Relaxed point defects in Zr5Pt2In4 (Cmmm)

Each is one defect in a periodic cell, named by the atoms that it adds and removes. Nearby atoms may have rearranged, and its site needn't be the most stable one. Unless it was free, the lattice is the bulk crystal's, which may come from another functional.

One In vacancy (In35Pt18Zr45), relaxed in r2SCAN:
98
Lattice="0 0 9.6435 -12.9983 0 0 32.4958 -16.5402 0" pbc="T T T"
Zr 15.187 -13.389 0.009
Zr 19.497 -13.404 0.002
Zr 23.807 -13.389 0.009
Zr 10.748 -9.929 0.013
Zr 15.248 -9.929 0.013
Zr 0 -6.557 0.025
Zr -4.443 -3.227 0.047
Zr 0 -3.182 0.015
Zr 4.442 -3.227 0.047
Zr -8.665 -0.023 0.001
Zr -4.334 -0.023 0.001
In 17.335 -15.001 1.607
In 21.66 -15.001 1.607
In 25.996 -14.969 1.607
In 12.998 -11.808 1.607
In 17.366 -11.785 1.607
In 21.628 -11.785 1.607
Pt 12.998 -9.088 1.607
Pt 4.565 -8.938 1.607
Pt 8.432 -8.938 1.607
Pt 2.225 -7.492 1.607
Pt 10.773 -7.492 1.607
In -2.235 -4.758 1.607
In 2.234 -4.758 1.607
Pt 6.499 -4.583 1.607
In -6.5 -1.571 1.607
In -2.191 -1.612 1.607
In 2.19 -1.612 1.607
Zr 15.187 -13.389 3.205
Zr 19.497 -13.404 3.211
Zr 23.807 -13.389 3.205
Zr 10.748 -9.929 3.201
Zr 15.248 -9.929 3.201
Zr 4.498 -6.697 3.217
Zr 8.5 -6.697 3.217
Zr 0 -6.557 3.188
Zr -4.443 -3.227 3.167
Zr 0 -3.182 3.198
Zr 4.442 -3.227 3.167
Zr -8.665 -0.023 3.213
Zr -4.334 -0.023 3.213
Zr 0 -0.041 3.215
Zr 6.499 -9.891 3.264
Pt 12.998 -9.072 4.635
Pt 2.182 -7.426 4.685
Pt 10.816 -7.426 4.685
In 17.332 -15.002 4.82
In 21.662 -15.002 4.82
In 25.996 -14.977 4.814
In 12.998 -11.806 4.771
In 17.32 -11.838 4.827
In 21.675 -11.838 4.827
In 6.499 -4.801 4.804
In -2.179 -4.717 4.783
In 2.179 -4.717 4.783
In -2.194 -1.611 4.811
In 2.193 -1.611 4.811
In -6.5 -1.544 4.838
Pt 8.697 -9.121 4.915
Pt 17.299 -9.121 4.915
Pt 6.499 -7.512 4.96
Zr 15.143 -13.381 6.428
Zr 19.497 -13.422 6.428
Zr 23.851 -13.381 6.428
Zr 19.497 -10.104 6.428
Zr 10.985 -9.846 6.428
Zr 15.011 -9.846 6.428
Zr 12.998 -6.759 6.428
Zr 4.186 -6.579 6.428
Zr 8.812 -6.579 6.428
Zr -4.382 -3.184 6.428
Zr 0 -3.193 6.428
Zr 4.381 -3.184 6.428
Zr 0 -0.052 6.428
Zr -8.672 0.001 6.428
Zr -4.327 0.001 6.428
Pt 8.697 -9.121 7.942
Pt 17.299 -9.121 7.942
Pt 6.499 -7.512 7.897
In 17.332 -15.002 8.037
In 21.662 -15.002 8.037
In 25.996 -14.977 8.043
In 17.32 -11.838 8.03
In 21.675 -11.838 8.03
In -2.194 -1.611 8.046
In 2.193 -1.611 8.046
In -6.5 -1.544 8.019
In 12.998 -11.806 8.086
In 6.499 -4.801 8.053
In -2.179 -4.717 8.074
In 2.179 -4.717 8.074
Pt 12.998 -9.072 8.221
Pt 2.182 -7.426 8.172
Pt 10.816 -7.426 8.172
Zr 6.499 -9.891 9.593
Zr 4.498 -6.697 9.64
Zr 8.5 -6.697 9.64
Zr 0 -0.041 9.642
